Relaxed structures from a DFT study of Zr substituting for Al at the Σ5 (210)[001] symmetric tilt grain boundary in CsCl-type NiAl

They can include metastable forms and reference structures, such as a clean host or a free molecule. Learned potentials proposed many of the starting structures, and made any amorphous part.

A periodic cell (Al87Ni88Zr), relaxed in r2SCAN with the first 24 atoms held:
176
Lattice="5.7275 6.4036 0 -5.7275 6.4036 0 0 0 28.8485" pbc="T T T"
Al -2.148 4.396 0.746
Al 0.716 4.396 0.746
Al 3.58 4.396 0.746
Al 0.716 10.8 0.746
Ni -3.58 6.177 1.605
Ni -0.716 6.177 1.605
Ni 2.148 6.177 1.605
Ni 5.012 6.177 1.605
Al 0.716 1.721 1.888
Al -2.148 8.125 1.888
Al 0.716 8.125 1.888
Al 3.58 8.125 1.888
Ni -2.148 4.043 27.233
Ni 0.716 4.044 27.233
Ni 3.58 4.043 27.233
Ni 0.716 10.447 27.233
Al -0.716 2.226 28.099
Al -3.58 8.63 28.099
Al -0.716 8.63 28.099
Al 2.148 8.63 28.099
Ni -5.012 6.721 28.502
Ni -2.148 6.721 28.502
Ni 0.716 6.721 28.502
Ni 3.58 6.721 28.502
Ni -0.716 3.613 2.633
Ni 2.147 3.612 2.634
Ni -0.715 10.016 2.634
Ni 2.149 10.017 2.633
Al -2.148 5.537 3.385
Al 0.716 5.536 3.384
Al 3.58 5.534 3.384
Al 0.716 11.939 3.384
Ni -0.72 1.111 3.918
Ni -3.582 7.515 3.922
Ni -0.714 7.515 3.922
Ni 2.151 7.514 3.918
Al -2.148 2.989 4.569
Al 0.712 2.986 4.569
Al -2.148 9.388 4.568
Al 0.718 9.39 4.569
Ni -3.583 4.885 5.26
Ni -0.715 4.884 5.26
Ni 2.147 4.878 5.255
Ni -0.717 11.282 5.256
Al -5.017 6.82 5.863
Al -2.149 6.821 5.863
Al 0.719 6.819 5.862
Al 3.579 6.818 5.862
Ni -0.722 2.321 6.472
Ni -3.586 8.725 6.47
Ni -0.711 8.724 6.47
Ni 2.152 8.725 6.473
Al 0.713 4.249 7.161
Al 3.578 4.249 7.158
Al -2.15 4.252 7.158
Al 0.715 10.653 7.161
Ni -3.586 6.185 7.795
Ni -0.714 6.185 7.795
Ni 2.152 6.179 7.799
Ni 5.003 6.179 7.799
Al 0.706 1.702 8.412
Al -2.15 8.112 8.404
Al 0.721 8.105 8.412
Al 3.578 8.102 8.416
Ni -0.724 3.63 9.076
Ni 2.147 3.629 9.068
Ni -0.721 10.033 9.068
Ni 2.152 10.033 9.076
Al -2.151 5.539 9.711
Al 0.714 5.535 9.714
Al 3.577 5.53 9.746
Al 0.712 11.938 9.714
Ni -0.731 1.054 10.35
Ni -3.573 7.472 10.316
Ni -0.728 7.472 10.316
Ni 2.157 7.457 10.35
Al -2.151 2.958 10.975
Al 0.712 2.982 10.954
Al -2.151 9.403 10.987
Al 0.713 9.386 10.953
Ni -0.742 4.85 11.657
Ni -3.561 4.851 11.655
Ni 2.122 4.875 11.696
Ni -0.695 11.279 11.697
Al -4.975 6.797 12.202
Al -2.151 6.816 12.249
Al 0.672 6.796 12.201
Al 3.576 6.791 12.341
Ni -0.704 2.294 12.813
Ni -3.61 8.703 12.8
Ni -0.691 8.703 12.801
Ni 2.127 8.697 12.814
Al -2.151 4.128 13.65
Al 0.658 4.141 13.659
Al 0.767 10.547 13.66
Zr 3.576 4.239 13.915
Ni -3.545 6.075 14.056
Ni -0.754 6.076 14.056
Ni 1.927 6.196 14.07
Ni 5.224 6.197 14.07
Al -0.733 2.012 15.209
Al -3.629 8.393 15.178
Al -0.675 8.392 15.179
Al 2.155 8.415 15.209
Ni 3.574 6.543 15.939
Ni -2.152 6.614 16.036
Ni -4.963 6.628 16.071
Ni 0.66 6.627 16.072
Al -3.56 4.662 16.334
Al -0.743 4.661 16.335
Al 2.065 4.684 16.393
Al -0.641 11.089 16.392
Ni -2.152 9.242 16.971
Ni -2.154 2.747 17.089
Ni 0.679 2.758 17.115
Ni 0.743 9.162 17.114
Al -0.732 0.826 17.808
Al 2.156 7.23 17.809
Al -3.556 7.278 17.839
Al -0.747 7.278 17.839
Ni -2.151 5.278 18.375
Ni 0.682 5.283 18.375
Ni 3.577 5.28 18.372
Ni 0.744 11.687 18.375
Al -0.731 3.392 19.03
Al 2.15 3.402 19.008
Al -0.724 9.805 19.007
Al 2.156 9.795 19.031
Ni 0.713 1.499 19.695
Ni -2.151 7.916 19.73
Ni 0.712 7.902 19.697
Ni 3.577 7.886 19.689
Al -3.576 5.967 20.319
Al -0.725 5.967 20.319
Al 2.141 5.959 20.309
Al 5.014 5.959 20.309
Ni 3.578 4.046 20.928
Ni -2.15 4.056 20.939
Ni 0.712 4.058 20.917
Ni 0.715 10.461 20.917
Al -0.72 2.119 21.604
Al -3.588 8.528 21.611
Al -0.712 8.528 21.612
Al 2.148 8.523 21.604
Ni -5.014 6.591 22.249
Ni 0.715 6.591 22.249
Ni 3.578 6.582 22.238
Ni -2.149 6.587 22.264
Al -3.586 4.668 22.868
Al -0.713 4.668 22.868
Al 2.146 4.668 22.866
Al -0.716 11.072 22.866
Ni -2.149 2.736 23.52
Ni 0.712 2.733 23.523
Ni -2.149 9.135 23.525
Ni 0.718 9.137 23.524
Al -0.72 0.83 24.168
Al -3.584 7.236 24.174
Al -0.713 7.236 24.174
Al 2.151 7.234 24.168
Ni -2.148 5.325 24.798
Ni 0.717 5.321 24.801
Ni 3.579 5.319 24.802
Ni 0.714 11.725 24.801
Al -0.717 3.392 25.399
Al 2.146 3.392 25.399
Al -0.715 9.796 25.399
Al 2.148 9.796 25.399
Ni 0.714 1.504 26.111
Ni -2.148 7.91 26.108
Ni 0.718 7.908 26.111
Ni 3.58 7.91 26.109
Al -3.58 5.966 26.731
Al -0.716 5.967 26.732
Al 2.148 5.966 26.731
Al 5.011 5.966 26.731

A periodic cell (Al87Ni88Zr), relaxed in r2SCAN with the first 24 atoms held:
176
Lattice="5.7275 6.4036 0 -5.7275 6.4036 0 0 0 28.8485" pbc="T T T"
Al -2.148 4.396 0.746
Al 0.716 4.396 0.746
Al 3.58 4.396 0.746
Al 0.716 10.8 0.746
Ni -3.58 6.177 1.605
Ni -0.716 6.177 1.605
Ni 2.148 6.177 1.605
Ni 5.012 6.177 1.605
Al 0.716 1.721 1.888
Al -2.148 8.125 1.888
Al 0.716 8.125 1.888
Al 3.58 8.125 1.888
Ni -2.148 4.043 27.233
Ni 0.716 4.044 27.233
Ni 3.58 4.043 27.233
Ni 0.716 10.447 27.233
Al -0.716 2.226 28.099
Al -3.58 8.63 28.099
Al -0.716 8.63 28.099
Al 2.148 8.63 28.099
Ni -5.012 6.721 28.502
Ni -2.148 6.721 28.502
Ni 0.716 6.721 28.502
Ni 3.58 6.721 28.502
Ni -0.716 3.617 2.633
Ni 2.146 3.617 2.634
Ni -0.715 10.02 2.638
Ni 2.15 10.02 2.633
Al -2.148 5.546 3.382
Al 0.716 5.546 3.382
Al 3.579 5.542 3.386
Al 0.717 11.946 3.386
Ni -0.717 1.119 3.919
Ni -3.585 7.526 3.918
Ni -0.716 7.529 3.917
Ni 2.152 7.526 3.918
Al -2.142 2.999 4.573
Al 0.709 2.999 4.573
Al -2.153 9.403 4.573
Al 0.721 9.404 4.573
Ni -3.57 4.899 5.256
Ni -0.717 4.91 5.255
Ni 2.137 4.898 5.256
Ni -0.716 11.297 5.258
Al -5.012 6.834 5.868
Al 3.578 6.834 5.868
Al -2.149 6.851 5.858
Al 0.715 6.85 5.858
Ni -0.718 2.33 6.487
Ni -3.597 8.748 6.477
Ni 2.162 8.748 6.478
Ni -0.716 8.761 6.476
Al -2.127 4.279 7.159
Al 0.691 4.278 7.159
Al 3.566 4.282 7.158
Al 0.727 10.686 7.158
Ni -3.56 6.217 7.796
Ni -0.718 6.239 7.792
Ni 2.123 6.216 7.796
Ni 5.01 6.201 7.805
Al 0.715 1.718 8.437
Al 3.576 8.121 8.437
Al -2.162 8.155 8.403
Al 0.725 8.154 8.404
Ni -0.719 3.633 9.114
Ni 2.089 3.688 9.052
Ni -0.719 10.1 9.061
Ni 2.202 10.09 9.053
Al -4.987 5.593 9.715
Al -2.115 5.575 9.738
Al 0.677 5.575 9.737
Al 3.55 5.593 9.716
Ni -0.719 7.551 10.301
Ni -0.719 1.068 10.388
Ni -3.535 7.473 10.375
Ni 2.097 7.472 10.376
Al -2.213 9.478 10.871
Al 0.775 9.477 10.872
Al -2.173 2.971 10.999
Al 0.735 2.972 10.998
Ni -0.718 11.379 11.612
Ni -0.721 4.823 11.706
Ni -3.536 4.922 11.668
Ni 2.097 4.923 11.667
Al -2.063 6.836 12.312
Al 0.623 6.835 12.312
Al -4.959 6.857 12.314
Al 3.521 6.857 12.315
Ni -0.721 8.948 12.549
Ni -0.718 2.313 12.833
Ni -3.426 8.748 12.839
Ni 1.986 8.746 12.84
Al 3.574 4.274 13.638
Al 0.714 10.676 13.637
Al -2.217 4.061 13.659
Al 0.778 4.063 13.659
Ni -0.721 5.801 14.139
Ni -3.489 6.09 14.078
Ni 2.051 6.092 14.079
Ni 5.01 6.156 14.058
Zr -0.718 8.271 14.892
Al -0.72 1.972 15.217
Al -3.649 8.361 15.206
Al 2.211 8.362 15.206
Ni -5.026 6.546 16.047
Ni 3.587 6.546 16.047
Ni -2.198 6.545 16.077
Ni 0.759 6.545 16.077
Al -3.605 4.596 16.334
Al 2.166 4.595 16.333
Al -0.719 10.989 16.303
Al -0.72 4.623 16.371
Ni -2.144 2.732 17.11
Ni 0.704 2.732 17.109
Ni -2.162 9.1 17.09
Ni 0.722 9.1 17.092
Al -3.601 7.209 17.849
Al -0.719 7.202 17.828
Al 2.162 7.208 17.849
Al 5.008 7.204 17.834
Ni -2.17 5.228 18.38
Ni 0.734 5.227 18.38
Ni 3.588 5.231 18.366
Ni 0.702 11.635 18.367
Al -0.719 3.368 19.038
Al 2.153 3.355 19.034
Al -0.719 9.75 19.014
Al 2.137 9.759 19.034
Ni 0.706 1.468 19.714
Ni -2.148 7.858 19.717
Ni 0.712 7.858 19.717
Ni 3.583 7.872 19.714
Al -3.588 5.926 20.32
Al -0.718 5.923 20.314
Al 2.152 5.926 20.32
Al 5.009 5.928 20.317
Ni -2.156 4.023 20.934
Ni 0.721 4.023 20.935
Ni 3.586 4.024 20.931
Ni 0.706 10.428 20.93
Al -0.718 2.099 21.619
Al -3.579 8.498 21.615
Al -0.718 8.496 21.616
Al 2.144 8.499 21.615
Ni -2.151 6.564 22.25
Ni -5.016 6.566 22.25
Ni 0.716 6.564 22.25
Ni 3.581 6.567 22.251
Al -3.585 4.649 22.872
Al -0.717 4.65 22.87
Al 2.151 4.649 22.872
Al -0.717 11.053 22.873
Ni -2.152 2.72 23.525
Ni 0.718 2.72 23.525
Ni -2.147 9.12 23.529
Ni 0.714 9.12 23.529
Al -0.717 0.819 24.173
Al -3.581 7.22 24.172
Al -0.716 7.219 24.173
Al 2.148 7.221 24.172
Ni -2.149 5.31 24.802
Ni 0.717 5.31 24.801
Ni 3.581 5.31 24.804
Ni 0.714 11.713 24.804
Al -0.716 3.383 25.4
Al 2.148 3.383 25.402
Al -0.716 9.786 25.403
Al 2.147 9.786 25.402
Ni 0.716 1.5 26.11
Ni -2.148 7.902 26.111
Ni 0.716 7.902 26.111
Ni 3.579 7.903 26.111
Al -3.58 5.962 26.732
Al -0.716 5.962 26.732
Al 2.148 5.963 26.732
Al 5.012 5.963 26.733

A periodic cell (Al87Ni88Zr), relaxed in r2SCAN with the first 24 atoms held:
176
Lattice="5.7275 6.4036 0 -5.7275 6.4036 0 0 0 28.8485" pbc="T T T"
Al -2.148 4.396 0.746
Al 0.716 4.396 0.746
Al 3.58 4.396 0.746
Al 0.716 10.8 0.746
Ni -3.58 6.177 1.605
Ni -0.716 6.177 1.605
Ni 2.148 6.177 1.605
Ni 5.012 6.177 1.605
Al 0.716 1.721 1.888
Al -2.148 8.125 1.888
Al 0.716 8.125 1.888
Al 3.58 8.125 1.888
Ni -2.148 4.043 27.233
Ni 0.716 4.044 27.233
Ni 3.58 4.043 27.233
Ni 0.716 10.447 27.233
Al -0.716 2.226 28.099
Al -3.58 8.63 28.099
Al -0.716 8.63 28.099
Al 2.148 8.63 28.099
Ni -5.012 6.721 28.502
Ni -2.148 6.721 28.502
Ni 0.716 6.721 28.502
Ni 3.58 6.721 28.502
Ni -0.715 3.613 2.634
Ni 2.148 3.614 2.634
Ni -0.716 10.017 2.633
Ni 2.149 10.017 2.634
Al -2.147 5.537 3.383
Al 0.716 5.537 3.383
Al 3.58 5.537 3.384
Al 0.716 11.94 3.384
Ni -0.716 1.112 3.918
Ni -3.58 7.517 3.916
Ni -0.716 7.519 3.918
Ni 2.148 7.517 3.916
Al -2.147 2.988 4.571
Al 0.715 2.988 4.571
Al -2.149 9.393 4.569
Al 0.717 9.393 4.569
Ni -3.577 4.885 5.254
Ni -0.716 4.885 5.258
Ni 2.145 4.884 5.254
Ni -0.716 11.289 5.256
Al -5.011 6.825 5.861
Al -2.147 6.827 5.857
Al 0.715 6.827 5.857
Al 3.578 6.825 5.861
Ni -0.716 2.323 6.476
Ni -3.58 8.729 6.472
Ni -0.716 8.735 6.473
Ni 2.147 8.729 6.473
Al -2.149 4.254 7.159
Al 0.715 4.254 7.159
Al 3.574 4.261 7.155
Al 0.72 10.664 7.156
Ni -3.571 6.196 7.791
Ni -0.717 6.192 7.784
Ni 2.137 6.196 7.792
Ni 5.01 6.194 7.792
Al 0.718 1.707 8.416
Al -2.144 8.117 8.412
Al 0.709 8.117 8.413
Al 3.575 8.11 8.416
Ni -0.718 3.633 9.07
Ni 2.145 3.643 9.075
Ni 2.148 10.047 9.075
Ni -0.718 10.055 9.058
Al -2.141 5.547 9.717
Al 0.705 5.547 9.717
Al 3.566 5.553 9.707
Al 0.726 11.957 9.707
Ni -0.718 1.046 10.348
Ni -3.558 7.47 10.345
Ni -0.718 7.459 10.345
Ni 2.122 7.471 10.346
Al -2.148 2.982 10.947
Al 0.711 2.982 10.947
Al -2.14 9.402 10.949
Al 0.704 9.401 10.949
Ni -0.718 11.314 11.627
Ni -3.563 4.886 11.652
Ni -0.718 4.865 11.668
Ni 2.126 4.886 11.652
Al -4.981 6.825 12.258
Al -2.135 6.823 12.302
Al 0.698 6.823 12.302
Al 3.544 6.825 12.259
Ni -0.719 2.314 12.785
Ni -3.576 8.745 12.774
Ni 2.138 8.744 12.774
Ni -0.718 8.764 12.806
Al -2.148 4.134 13.644
Al 0.71 4.135 13.644
Al 3.564 4.184 13.582
Al 0.728 10.587 13.583
Ni 5.011 6.163 14.011
Ni -0.719 6.023 14.088
Ni -3.571 6.061 14.073
Ni 2.135 6.061 14.074
Al -0.721 8.284 15.147
Al -3.546 8.433 15.14
Al 2.106 8.432 15.14
Al -0.721 1.981 15.171
Ni -4.927 6.655 16.026
Ni 3.487 6.654 16.026
Ni -2.165 6.599 16.053
Ni 0.725 6.599 16.053
Zr -0.72 11.03 16.175
Al -3.529 4.641 16.337
Al -0.72 4.649 16.326
Al 2.089 4.641 16.339
Ni -2.145 2.742 17.077
Ni 0.702 2.743 17.076
Ni -2.21 9.097 17.1
Ni 0.768 9.096 17.099
Al -0.72 0.814 17.809
Al -0.72 7.228 17.838
Al -3.59 7.213 17.867
Al 2.15 7.214 17.867
Ni -2.141 5.249 18.372
Ni 0.702 5.249 18.373
Ni 3.561 5.252 18.355
Ni 0.726 11.655 18.354
Al -0.72 3.372 19.016
Al 2.14 3.376 19.031
Al -0.72 9.777 19.015
Al 2.148 9.779 19.031
Ni 0.698 1.485 19.717
Ni -2.153 7.879 19.722
Ni 0.714 7.878 19.722
Ni 3.59 7.888 19.717
Al -3.586 5.937 20.324
Al -0.719 5.941 20.32
Al 2.147 5.938 20.324
Al 5.009 5.933 20.305
Ni -2.146 4.033 20.933
Ni 0.709 4.034 20.934
Ni 3.577 4.032 20.939
Ni 0.714 10.435 20.94
Al -0.719 2.105 21.622
Al -3.585 8.508 21.617
Al -0.718 8.511 21.616
Al 2.148 8.508 21.617
Ni -2.152 6.571 22.248
Ni 0.715 6.571 22.249
Ni -5.017 6.571 22.251
Ni 3.581 6.571 22.252
Al -3.581 4.654 22.872
Al -0.718 4.656 22.875
Al 2.146 4.654 22.873
Al -0.718 11.057 22.873
Ni -2.148 2.721 23.532
Ni 0.713 2.721 23.532
Ni -2.151 9.124 23.53
Ni 0.717 9.125 23.53
Al -0.717 0.82 24.175
Al -3.582 7.224 24.173
Al -0.717 7.224 24.171
Al 2.148 7.224 24.173
Ni -2.151 5.315 24.802
Ni 0.716 5.315 24.802
Ni 3.58 5.314 24.805
Ni 0.715 11.718 24.806
Al -0.716 3.388 25.403
Al 2.147 3.387 25.402
Al -0.716 9.79 25.402
Al 2.148 9.79 25.403
Ni 0.715 1.501 26.111
Ni -2.149 7.905 26.107
Ni 0.716 7.905 26.107
Ni 3.58 7.905 26.111
Al -3.579 5.964 26.734
Al -0.717 5.964 26.732
Al 2.147 5.964 26.733
Al 5.012 5.963 26.734

A periodic cell (Al87Ni88Zr), relaxed in r2SCAN with the first 24 atoms held:
176
Lattice="5.7275 6.4036 0 -5.7275 6.4036 0 0 0 28.8485" pbc="T T T"
Al -2.148 4.396 0.746
Al 0.716 4.396 0.746
Al 3.58 4.396 0.746
Al 0.716 10.8 0.746
Ni -3.58 6.177 1.605
Ni -0.716 6.177 1.605
Ni 2.148 6.177 1.605
Ni 5.012 6.177 1.605
Al 0.716 1.721 1.888
Al -2.148 8.125 1.888
Al 0.716 8.125 1.888
Al 3.58 8.125 1.888
Ni -2.148 4.043 27.233
Ni 0.716 4.044 27.233
Ni 3.58 4.043 27.233
Ni 0.716 10.447 27.233
Al -0.716 2.226 28.099
Al -3.58 8.63 28.099
Al -0.716 8.63 28.099
Al 2.148 8.63 28.099
Ni -5.012 6.721 28.502
Ni -2.148 6.721 28.502
Ni 0.716 6.721 28.502
Ni 3.58 6.721 28.502
Ni -0.713 3.616 2.636
Ni 2.15 3.614 2.636
Ni -0.718 10.017 2.635
Ni 2.146 10.019 2.636
Al -2.148 5.538 3.385
Al 0.718 5.54 3.385
Al 3.58 5.542 3.385
Al 0.714 11.944 3.385
Ni -0.714 1.118 3.925
Ni -3.578 7.517 3.921
Ni -0.719 7.518 3.921
Ni 2.144 7.522 3.925
Al -2.148 2.992 4.571
Al 0.721 2.99 4.574
Al -2.148 9.394 4.576
Al 0.709 9.394 4.574
Ni -3.586 4.889 5.253
Ni -0.711 4.889 5.253
Ni 2.151 4.89 5.26
Ni -0.721 11.294 5.259
Al -5.01 6.828 5.869
Al -2.149 6.825 5.87
Al 0.712 6.828 5.868
Al 3.578 6.83 5.865
Ni -0.712 2.33 6.475
Ni -3.573 8.73 6.488
Ni -0.725 8.73 6.488
Ni 2.141 8.734 6.475
Al -2.15 4.273 7.147
Al 0.717 4.265 7.158
Al 3.578 4.261 7.166
Al 0.711 10.669 7.158
Ni -3.579 6.197 7.811
Ni -0.721 6.197 7.811
Ni 2.145 6.196 7.801
Ni 5.01 6.196 7.801
Al 0.711 1.714 8.42
Al 0.716 8.118 8.42
Al 3.577 8.12 8.403
Al -2.15 8.111 8.453
Ni -0.735 3.662 9.04
Ni 2.162 10.066 9.04
Ni 2.142 3.652 9.075
Ni -0.716 10.057 9.074
Al 3.577 5.54 9.732
Al 0.707 5.559 9.739
Al 0.719 11.962 9.739
Al -2.15 5.578 9.782
Ni -0.754 1.067 10.341
Ni 2.18 7.471 10.341
Ni -3.617 7.481 10.393
Ni -0.685 7.482 10.394
Al -2.151 3.038 10.938
Al 0.663 3 10.913
Al 0.761 9.404 10.912
Al -2.151 9.391 10.974
Ni -3.617 4.884 11.742
Ni -0.685 4.885 11.742
Ni 2.139 4.859 11.668
Ni -0.715 11.263 11.669
Al -5.111 6.825 12.302
Al 0.807 6.826 12.302
Al 3.576 6.807 12.289
Zr -2.151 6.901 12.603
Ni -0.789 2.375 12.795
Ni 1.955 2.399 12.774
Ni -0.53 8.804 12.774
Ni 2.212 8.779 12.794
Al 3.576 4.046 13.628
Al 0.723 4.102 13.724
Al 0.703 10.507 13.725
Al -2.152 4.201 13.794
Ni 2.216 6.002 14.1
Ni 4.936 6.001 14.101
Ni -3.855 5.999 14.194
Ni -0.448 5.996 14.195
Al -0.737 1.971 15.158
Al -3.604 8.352 15.16
Al -0.7 8.353 15.16
Al 2.161 8.375 15.157
Ni -2.151 6.525 15.905
Ni -5.109 6.614 16.099
Ni 0.807 6.615 16.099
Ni 3.575 6.609 16.079
Al 2.164 4.629 16.321
Al -0.74 11.032 16.321
Al -3.628 4.649 16.373
Al -0.675 4.649 16.374
Ni 0.723 2.737 17.072
Ni -2.152 2.778 17.062
Ni -2.153 9.137 17.052
Ni 0.7 9.139 17.072
Al -3.566 7.211 17.786
Al -0.737 7.212 17.786
Al -0.745 0.859 17.87
Al 2.17 7.263 17.871
Ni -2.151 5.257 18.332
Ni 0.749 5.262 18.375
Ni 3.577 5.258 18.373
Ni 0.677 11.665 18.374
Al -0.711 3.39 19.014
Al 2.153 3.37 19.006
Al -0.727 9.774 19.006
Al 2.137 9.793 19.014
Ni 0.731 1.483 19.698
Ni -2.151 7.874 19.678
Ni 0.695 7.886 19.697
Ni 3.577 7.909 19.74
Al -3.581 5.942 20.298
Al -0.719 5.942 20.298
Al 2.15 5.954 20.321
Al 5.005 5.954 20.32
Ni -2.15 4.039 20.922
Ni 0.724 4.045 20.919
Ni 3.578 4.042 20.918
Ni 0.704 10.449 20.918
Al -0.706 2.118 21.611
Al -3.573 8.513 21.602
Al -0.726 8.513 21.601
Al 2.135 8.521 21.611
Ni -5.006 6.582 22.242
Ni -2.149 6.57 22.237
Ni 0.707 6.582 22.242
Ni 3.578 6.588 22.25
Al -3.583 4.659 22.863
Al -0.715 4.66 22.863
Al 2.148 4.664 22.864
Al -0.718 11.067 22.864
Ni -2.149 2.728 23.526
Ni 0.722 2.728 23.52
Ni -2.149 9.133 23.52
Ni 0.708 9.132 23.52
Al -0.712 0.828 24.168
Al -3.576 7.228 24.166
Al -0.721 7.228 24.167
Al 2.143 7.231 24.168
Ni -2.148 5.313 24.799
Ni 0.714 5.317 24.8
Ni 3.579 5.323 24.796
Ni 0.717 11.721 24.799
Al -0.714 3.388 25.398
Al 2.149 3.391 25.398
Al -0.718 9.794 25.398
Al 2.145 9.791 25.398
Ni 0.719 1.502 26.107
Ni -2.148 7.907 26.11
Ni 0.713 7.906 26.108
Ni 3.58 7.907 26.107
Al -3.579 5.964 26.73
Al -0.717 5.965 26.73
Al 2.148 5.966 26.73
Al 5.012 5.965 26.73

A periodic cell (Al87Ni88Zr), relaxed in r2SCAN with the first 24 atoms held:
176
Lattice="5.7275 6.4036 0 -5.7275 6.4036 0 0 0 28.8485" pbc="T T T"
Al -2.148 4.396 0.746
Al 0.716 4.396 0.746
Al 3.58 4.396 0.746
Al 0.716 10.8 0.746
Ni -3.58 6.177 1.605
Ni -0.716 6.177 1.605
Ni 2.148 6.177 1.605
Ni 5.012 6.177 1.605
Al 0.716 1.721 1.888
Al -2.148 8.125 1.888
Al 0.716 8.125 1.888
Al 3.58 8.125 1.888
Ni -2.148 4.043 27.233
Ni 0.716 4.044 27.233
Ni 3.58 4.043 27.233
Ni 0.716 10.447 27.233
Al -0.716 2.226 28.099
Al -3.58 8.63 28.099
Al -0.716 8.63 28.099
Al 2.148 8.63 28.099
Ni -5.012 6.721 28.502
Ni -2.148 6.721 28.502
Ni 0.716 6.721 28.502
Ni 3.58 6.721 28.502
Ni -0.715 3.615 2.634
Ni 2.148 3.615 2.633
Ni -0.716 10.018 2.633
Ni 2.148 10.018 2.632
Al -2.147 5.539 3.383
Al 0.716 5.539 3.383
Al 3.58 5.539 3.383
Al 0.716 11.943 3.383
Ni -0.717 1.116 3.916
Ni -3.579 7.519 3.917
Ni -0.716 7.52 3.916
Ni 2.146 7.519 3.917
Al -2.149 2.992 4.568
Al 0.716 2.992 4.568
Al -2.147 9.397 4.569
Al 0.715 9.397 4.569
Ni -3.579 4.889 5.252
Ni -0.716 4.889 5.254
Ni 2.146 4.889 5.253
Ni -0.716 11.296 5.255
Al -5.011 6.832 5.858
Al -2.147 6.832 5.86
Al 0.713 6.832 5.86
Al 3.577 6.832 5.858
Ni -0.717 2.333 6.468
Ni -3.579 8.737 6.473
Ni -0.717 8.738 6.473
Ni 2.145 8.738 6.473
Al -2.149 4.266 7.156
Al 0.714 4.266 7.156
Al 3.578 4.267 7.155
Al 0.716 10.671 7.155
Ni -3.578 6.205 7.79
Ni -0.718 6.201 7.795
Ni 2.143 6.205 7.79
Ni 5.01 6.207 7.787
Al 0.717 1.722 8.409
Al -2.147 8.123 8.415
Al 0.712 8.123 8.415
Al 3.574 8.126 8.409
Ni -0.718 3.653 9.067
Ni 2.145 3.657 9.071
Ni -0.718 10.06 9.066
Ni 2.146 10.061 9.07
Al -2.149 5.559 9.719
Al 0.713 5.559 9.719
Al 3.578 5.561 9.706
Al 0.713 11.965 9.706
Ni -0.719 1.08 10.328
Ni -3.581 7.474 10.347
Ni 2.143 7.474 10.347
Ni -0.719 7.466 10.355
Al -2.149 3.006 10.946
Al 0.712 3.005 10.946
Al -2.152 9.399 10.941
Al 0.715 9.399 10.941
Ni -3.595 4.889 11.646
Ni 2.157 4.888 11.646
Ni -0.718 11.288 11.64
Ni -0.719 4.894 11.671
Al -5.033 6.839 12.249
Al 3.595 6.839 12.249
Al -2.157 6.826 12.293
Al 0.718 6.826 12.294
Ni -0.719 2.364 12.787
Ni -0.72 8.744 12.76
Ni -3.591 8.752 12.781
Ni 2.153 8.752 12.78
Al 3.59 4.147 13.635
Al -2.163 4.185 13.645
Al 0.725 4.187 13.646
Al 0.701 10.55 13.635
Ni -3.653 6.072 14.012
Ni 2.217 6.072 14.012
Ni 5.01 6.07 14.036
Ni -0.72 6.079 14.083
Al -3.625 8.411 15.139
Al -0.719 8.402 15.096
Al 2.187 8.411 15.139
Al -0.719 2.005 15.152
Ni -2.266 6.593 15.943
Ni 0.827 6.593 15.941
Ni -5.046 6.615 16.007
Ni 3.609 6.615 16.007
Al -0.719 4.648 16.272
Al -3.598 4.66 16.278
Al 2.16 4.661 16.279
Al -0.719 11.064 16.295
Ni -2.186 9.206 17.013
Ni 0.747 9.206 17.011
Ni -2.145 2.773 17.058
Ni 0.705 2.773 17.058
Al -0.719 0.844 17.82
Al -3.64 7.24 17.813
Zr -0.719 7.212 17.756
Al 2.202 7.24 17.811
Ni -2.221 5.207 18.335
Ni 0.782 5.208 18.335
Ni 3.59 5.254 18.342
Ni 0.7 11.657 18.341
Al -0.719 3.396 19.005
Al 2.169 3.355 19.015
Al -0.719 9.81 19.035
Al 2.12 9.757 19.015
Ni 0.696 1.493 19.716
Ni 3.594 7.896 19.716
Ni -2.187 7.886 19.757
Ni 0.749 7.884 19.758
Al -3.59 5.938 20.302
Al -0.719 5.913 20.348
Al 2.153 5.938 20.303
Al 5.01 5.94 20.303
Ni -2.162 4.02 20.928
Ni 0.726 4.021 20.928
Ni 3.574 4.038 20.945
Ni 0.718 10.442 20.945
Al -0.718 2.106 21.623
Al -3.595 8.508 21.636
Al -0.718 8.502 21.617
Al 2.159 8.507 21.636
Ni -5.018 6.562 22.251
Ni -2.163 6.568 22.259
Ni 0.728 6.568 22.259
Ni 3.583 6.561 22.251
Al -3.579 4.65 22.876
Al -0.717 4.652 22.869
Al 2.144 4.65 22.877
Al -0.718 11.053 22.875
Ni -2.145 2.717 23.538
Ni 0.71 2.716 23.538
Ni -2.146 9.121 23.537
Ni 0.712 9.121 23.536
Al -0.717 0.815 24.177
Al -3.585 7.22 24.178
Al -0.717 7.217 24.173
Al 2.151 7.221 24.178
Ni -2.151 5.311 24.802
Ni 0.718 5.312 24.802
Ni 3.581 5.308 24.806
Ni 0.712 11.711 24.806
Al -0.716 3.387 25.405
Al 2.147 3.383 25.405
Al -0.716 9.787 25.407
Al 2.148 9.787 25.405
Ni 0.715 1.5 26.111
Ni -2.148 7.903 26.11
Ni 0.715 7.903 26.11
Ni 3.579 7.904 26.111
Al -3.58 5.963 26.733
Al -0.716 5.962 26.733
Al 2.148 5.963 26.734
Al 5.012 5.963 26.736
